Relaxed surfaces of MnB2O4 (Pbcn)

Miller indices refer to the conventional cell with roughly a = 11.2 Å, b = 4.2 Å, c = 5.7 Å. A slab's termination, or an adsorbate's site, needn't be the most stable one. Unless it was free, the lattice is the bulk crystal's, which may come from another functional.

A (001) slab (16 B, 8 Mn and 32 O atoms), relaxed in r2SCAN+U:
56
Lattice="4.3153 0 0 0 11.2898 0 0 0 25.2546" pbc="T T F"
O 0.897 7.996 7.341
O 3.055 8.955 7.34
B 2.294 7.783 7.369
B 0.137 9.168 7.369
O 2.697 6.534 7.492
O 0.539 10.417 7.491
Mn 0.301 5.931 8.216
Mn 2.461 11.018 8.216
O 3.761 2.322 8.533
O 1.603 3.331 8.533
B 0.812 2.221 8.814
B 2.97 3.432 8.812
O 1.316 1.092 9.327
O 3.473 4.562 9.323
O 0.722 6.622 10.11
O 2.879 10.32 10.108
B 1.206 7.826 10.387
B 3.363 9.116 10.387
O 2.587 7.973 10.532
O 0.43 8.969 10.532
Mn 1.375 0.136 11.195
Mn 3.534 5.512 11.194
O 0.641 2.333 11.908
O 2.798 3.314 11.906
B 3.571 2.163 12.039
B 1.414 3.484 12.04
O 3.108 0.934 12.236
O 0.95 4.712 12.237
O 3.365 6.577 13.018
O 1.208 10.356 13.019
B 2.901 7.806 13.215
B 0.744 9.127 13.216
O 1.517 7.976 13.349
O 3.674 8.957 13.347
Mn 0.781 5.778 14.061
Mn 2.941 11.154 14.059
O 3.886 2.321 14.722
O 1.728 3.317 14.723
B 0.952 2.174 14.868
B 3.109 3.463 14.867
O 1.436 0.97 15.147
O 3.593 4.668 15.145
O 0.842 6.727 15.932
O 2.999 10.197 15.928
B 1.345 7.858 16.442
B 3.503 9.069 16.441
O 2.712 7.959 16.722
O 0.554 8.968 16.722
Mn 1.854 0.271 17.039
Mn 4.014 5.359 17.039
O 3.776 0.873 17.763
O 1.618 4.756 17.763
B 4.178 2.122 17.886
O 1.26 2.335 17.915
O 3.418 3.294 17.914
B 2.021 3.507 17.885

A (101) slab (16 B, 8 Mn and 32 O atoms), relaxed in r2SCAN+U:
56
Lattice="4.3153 0 0 0 12.7215 0 0 0 24.4822" pbc="T T F"
O 1.541 7.723 7.159
B 2.878 8.005 7.429
O 3.689 6.843 7.636
O 3.341 9.232 7.554
O 1.305 3.574 7.934
B 0.753 6.919 7.925
Mn 2.854 4.806 8.404
B 0.855 2.508 8.549
Mn 3.405 10.825 8.647
O 3.775 2.354 8.72
O 1.228 6.158 8.926
B 2.993 1.259 9.035
O 1.616 1.464 9.126
O 3.471 0.032 9.315
O 0.987 10.771 9.695
B 1.414 9.622 10.236
O 2.802 9.48 10.33
O 3.081 4.748 10.466
O 0.645 8.568 10.669
B 3.583 8.445 10.849
Mn 1.439 6.101 10.938
Mn 0.667 12.529 10.86
B 3.556 3.725 11.163
O 0.627 3.626 11.342
O 3.11 7.39 11.483
B 1.403 2.56 11.776
O 2.787 2.748 11.795
O 0.927 1.384 12.198
O 3.388 12.127 12.285
O 1.528 10.764 12.687
B 2.912 10.952 12.706
O 1.205 6.122 12.999
O 3.688 9.885 13.141
B 0.759 9.786 13.319
Mn 2.877 7.41 13.545
Mn 3.649 0.983 13.622
B 0.732 5.066 13.634
O 3.671 4.943 13.814
O 1.234 8.763 14.017
B 2.901 3.889 14.247
O 1.513 4.032 14.152
O 3.328 2.74 14.787
O 0.845 0.758 15.167
O 2.699 12.048 15.356
B 1.322 12.253 15.448
O 3.087 7.354 15.556
Mn 0.91 2.687 15.835
O 0.54 11.158 15.762
B 3.46 11.003 15.934
Mn 1.462 8.706 16.079
O 3.01 9.937 16.548
B 3.562 6.592 16.557
O 0.627 6.668 16.846
O 0.975 4.279 16.928
B 1.438 5.506 17.053
O 2.774 5.788 17.324

A (102) slab (32 B, 16 Mn and 64 O atoms), relaxed in r2SCAN+U with the first 34 atoms held:
112
Lattice="4.3153 0 0 0 23.3284 0 0 0 27.2645" pbc="T T F"
O 1.242 2.295 11.612
O 3.074 13.959 11.612
Mn 3.615 7.306 12.213
Mn 0.701 18.97 12.213
O 3.074 0.653 12.815
O 1.242 12.317 12.815
B 0.768 11.19 13.333
B 3.548 22.854 13.333
O 2.774 5.237 13.511
O 0.916 6.664 13.506
O 3.699 11.067 13.505
O 1.542 16.901 13.511
O 3.399 18.328 13.506
O 0.616 22.731 13.505
Mn 1.457 1.842 13.632
B 1.39 5.428 13.602
Mn 2.858 13.506 13.632
B 2.925 17.092 13.602
B 2.925 9.921 13.662
B 1.39 21.585 13.662
O 0.616 4.281 13.759
O 3.399 8.684 13.758
O 1.542 10.112 13.753
O 3.699 15.945 13.759
O 0.916 20.348 13.758
O 2.774 21.776 13.753
B 3.548 4.159 13.932
B 0.768 15.823 13.932
O 3.074 3.031 14.449
O 1.242 14.696 14.449
Mn 0.701 8.043 15.051
Mn 3.615 19.707 15.051
O 1.242 1.39 15.653
O 3.074 13.054 15.653
O 2.749 3.681 7.53
O 3.739 22.761 7.451
B 4.15 21.525 7.633
O 1.232 21.303 7.658
O 0.598 2.743 7.805
B 1.403 3.901 7.814
O 3.393 20.374 7.898
Mn 1.779 0.255 8.003
B 1.997 20.18 7.967
B 3.542 2.707 8.064
O 0.957 5.109 8.136
O 1.601 18.989 8.389
O 3.045 1.707 8.831
Mn 4.05 18.582 9.226
Mn 0.908 6.316 9.609
O 3.006 11.714 10.046
O 1.361 23.25 10.017
O 2.723 16.038 10.431
B 3.449 10.55 10.461
O 3.345 5.962 10.632
O 0.529 10.378 10.623
O 0.577 15.055 10.611
B 1.352 16.237 10.578
B 0.875 22.152 10.569
B 1.311 9.237 10.729
O 0.826 17.46 10.67
O 3.807 22.039 10.747
Mn 2.945 1.173 10.795
O 0.834 7.981 10.793
O 2.686 9.425 10.827
Mn 1.446 12.755 10.823
O 1.527 4.561 10.886
B 2.914 4.714 10.85
B 3.512 15.008 10.915
O 3.509 19.659 10.899
B 3.027 20.9 10.879
O 3.689 3.592 11.041
O 1.647 21.069 10.991
B 0.754 3.442 11.187
B 3.562 11.906 16.078
O 0.626 11.756 16.224
B 0.804 0.34 16.35
O 2.669 17.607 16.273
Mn 2.87 2.594 16.442
O 1.629 5.923 16.437
B 1.401 10.635 16.414
O 2.788 10.788 16.379
B 1.288 17.777 16.386
O 0.806 19.017 16.366
B 3.005 6.112 16.536
O 3.481 7.367 16.471
Mn 1.37 14.175 16.47
O 0.509 16.638 16.517
O 3.786 4.971 16.642
O 0.97 9.386 16.633
O 3.489 21.217 16.595
O 3.739 0.294 16.653
B 3.44 16.525 16.695
B 2.964 22.44 16.686
B 0.867 4.799 16.803
O 1.592 22.639 16.833
O 1.309 3.634 17.219
O 2.955 15.427 17.247
Mn 3.407 9.032 17.655
Mn 0.265 20.094 18.038
O 1.27 13.642 18.433
O 2.714 19.688 18.876
O 3.358 10.239 19.129
B 0.774 12.642 19.2
Mn 2.537 15.093 19.262
B 2.318 18.497 19.297
O 0.923 18.303 19.366
B 2.913 11.447 19.45
O 3.718 12.605 19.46
B 0.166 17.151 19.632
O 3.083 17.373 19.606
O 1.566 11.667 19.735
O 0.577 15.916 19.813

A (010) slab (24 B, 12 Mn and 48 O atoms), relaxed in r2SCAN+U:
84
Lattice="5.8632 0 0 0 11.2898 0 0 0 25.9937" pbc="T T F"
O 1.458 3.042 7.162
O 1.474 8.248 7.162
O 0.123 1.025 7.353
O 2.809 10.265 7.353
B 2.741 3.354 7.568
O 3.174 4.62 7.591
O 5.621 6.67 7.591
B 0.191 7.935 7.568
Mn 4.397 0 7.881
B 0.726 2.064 7.852
B 2.206 9.226 7.852
Mn 1.466 5.645 7.967
O 3.482 2.294 8.111
O 5.313 8.996 8.111
Mn 4.397 5.645 9.009
O 0.73 2.239 9.292
O 2.202 9.05 9.292
O 0.299 4.609 9.44
O 2.632 6.681 9.44
B 3.479 2.138 9.485
B 5.316 9.152 9.485
O 3.376 0.893 9.968
B 0.539 3.415 9.999
B 2.393 7.875 9.999
O 5.419 10.397 9.968
Mn 1.466 0 10.207
O 3.573 3.305 10.229
O 5.222 7.985 10.229
O 0.644 3.329 11.403
O 2.287 7.961 11.403
B 3.502 3.502 11.605
B 5.293 7.788 11.605
Mn 4.397 0 11.679
O 0.398 0.949 11.8
O 2.534 10.341 11.8
O 3.272 4.716 12.082
O 5.523 6.574 12.082
B 0.579 2.203 12.216
B 2.353 9.087 12.216
Mn 1.466 5.645 12.336
O 3.689 2.373 12.401
O 5.106 8.917 12.401
O 0.757 2.373 13.593
O 2.175 8.917 13.593
Mn 4.397 5.645 13.658
B 3.51 2.203 13.778
B 5.285 9.087 13.778
O 0.34 4.716 13.912
O 2.591 6.574 13.912
O 3.33 0.949 14.194
O 5.465 10.341 14.194
Mn 1.466 0 14.314
B 0.571 3.502 14.388
B 2.361 7.788 14.388
O 3.576 3.329 14.591
O 5.219 7.961 14.591
Mn 4.397 0 15.787
O 0.642 3.305 15.764
O 2.29 7.985 15.764
O 0.445 0.893 16.025
B 3.47 3.415 15.995
B 5.325 7.875 15.995
O 2.487 10.397 16.025
B 0.547 2.138 16.508
B 2.384 9.152 16.508
O 3.231 4.609 16.553
O 5.564 6.681 16.553
O 3.662 2.239 16.701
O 5.133 9.05 16.701
Mn 1.466 5.645 16.985
O 0.55 2.294 17.883
O 2.382 8.996 17.883
Mn 4.397 5.645 18.026
Mn 1.466 0 18.113
B 3.657 2.064 18.142
B 5.138 9.226 18.142
B 5.672 3.354 18.425
O 0.242 4.62 18.403
O 2.69 6.67 18.403
B 3.122 7.935 18.425
O 3.054 1.025 18.641
O 5.741 10.265 18.641
O 4.389 3.042 18.832
O 4.406 8.248 18.832
